Relaxed surfaces of HfSe4Ga2 (P3m1)

Miller indices refer to the conventional cell with roughly a = 3.8 Å, c = 15.0 Å. A slab's termination, or an adsorbate's site, needn't be the most stable one. Unless it was free, the lattice is the bulk crystal's, which may come from another functional.

A (0001) slab (2 Ga, 1 Hf and 4 Se atoms), relaxed in r2SCAN with the first 3 atoms held:
7
Lattice="3.7728 0 0 -1.8864 3.2673 0 0 0 26.4065" pbc="T T F"
Ga 0 2.178 11.092
Se 0 0 12.245
Se 0 2.178 15.8
Se 0 0 7.501
Ga 0 2.178 8.653
Hf 0 0 17.352
Se 1.886 1.089 18.904

A (11-20) slab (12 Ga, 6 Hf and 24 Se atoms), relaxed in r2SCAN:
42
Lattice="6.5346 0 0 0 14.9623 0 0 0 24.432" pbc="T T F"
Se 4.548 1.328 7.263
Se 2.038 13.652 7.255
Se 6.507 5.06 7.415
Se 6.496 9.896 7.419
Hf 0.026 0.007 7.924
Ga 1.851 6.261 7.974
Ga 1.848 8.708 7.976
Hf 3.293 0.002 9.128
Ga 5.496 6.247 9.276
Ga 5.491 8.703 9.277
Se 3.351 5.017 9.381
Se 3.349 9.942 9.389
Se 1.157 1.61 9.496
Se 5.432 13.357 9.488
Se 4.386 1.545 11.205
Se 2.204 13.413 11.202
Se 0.049 5.139 11.258
Ga 2.251 6.249 11.28
Ga 2.248 8.705 11.282
Se 0.045 9.815 11.257
Hf 0.028 14.959 11.458
Hf 3.296 14.959 12.974
Ga 5.515 8.705 13.15
Se 1.119 1.545 13.227
Se 3.316 5.139 13.174
Ga 5.518 6.249 13.152
Se 3.313 9.815 13.175
Se 5.472 13.413 13.23
Se 4.424 1.61 14.936
Se 2.165 13.357 14.944
Se 0.082 9.942 15.043
Se 0.084 5.017 15.051
Ga 2.229 6.247 15.156
Ga 2.224 8.703 15.155
Hf 0.025 0.002 15.304
Hf 3.294 0.007 16.508
Ga 5.119 6.261 16.458
Ga 5.116 8.708 16.456
Se 3.24 5.06 17.017
Se 3.228 9.896 17.013
Se 1.281 1.328 17.169
Se 5.306 13.652 17.177

A (10-13) slab (8 Ga, 4 Hf and 16 Se atoms), relaxed in r2SCAN with the first 11 atoms held:
28
Lattice="3.7728 0 0 1.8864 17.8871 0 0 0 24.8746" pbc="T T F"
Hf 3.773 12.515 10.299
Se 3.773 0.693 10.366
Se 1.886 10.619 10.359
Ga 3.773 4.891 10.512
Ga 1.886 1.06 11.908
Se 3.773 4.662 12.966
Hf 1.886 10.725 13.032
Se 3.773 12.621 12.972
Se 3.773 8.829 13.092
Se 3.773 16.789 13.099
Ga 1.886 3.101 13.245
Se 3.773 6.227 6.403
Se 3.773 16.184 7.249
Ga 1.886 5.428 7.533
Se 1.886 2.892 7.639
Se 3.773 12.609 7.675
Hf 1.886 14.581 7.872
Ga 3.773 2.888 9.18
Se 1.886 6.317 9.932
Se 1.886 14.471 10.432
Ga 1.886 17.033 14.618
Ga 3.773 1.378 15.656
Hf 3.773 8.892 15.652
Se 1.886 10.853 15.702
Se 1.886 2.935 15.789
Se 1.886 15.328 16.287
Se 1.886 7.336 16.414
Ga 3.773 16.901 17.195

A (01-16) slab (12 Ga, 6 Hf and 24 Se atoms), relaxed in r2SCAN with the first 20 atoms held:
42
Lattice="3.7728 0 0 0 24.6614 0 0 0 28.7028" pbc="T T F"
Se 0 7.868 11.465
Se 0 21.562 11.474
Ga 0 17.651 13.008
Ga 1.886 21.728 13.051
Se 1.886 5.118 13.274
Se 1.886 16.086 13.263
Hf 1.886 7.791 13.36
Se 1.886 10.466 13.447
Se 1.886 24.16 13.456
Ga 1.886 20.248 14.99
Ga 0 24.326 15.033
Se 0 18.683 15.246
Se 0 7.715 15.256
Hf 0 10.389 15.343
Se 0 2.095 15.438
Se 0 13.063 15.429
Ga 1.886 2.262 17.016
Ga 0 22.846 16.973
Se 1.886 10.312 17.238
Se 1.886 21.281 17.228
Se 0 2.17 7.692
Se 0 15.86 7.779
Ga 1.886 16.415 9.046
Hf 1.886 2.794 9.291
Se 1.886 5.356 9.449
Se 1.886 18.842 9.551
Se 0 13.364 11.139
Ga 0 19.115 11.081
Ga 1.886 14.759 11.176
Se 0 2.546 11.259
Hf 0 5.181 11.398
Hf 1.886 13.004 17.295
Se 1.886 4.793 17.426
Se 1.886 15.637 17.452
Ga 0 3.944 18.722
Ga 1.886 0.829 19.034
Se 0 23.894 19.204
Se 0 12.822 19.255
Hf 0 15.379 19.413
Ga 0 3.193 21.025
Se 1.886 15.999 21.02
Se 1.886 1.65 21.377
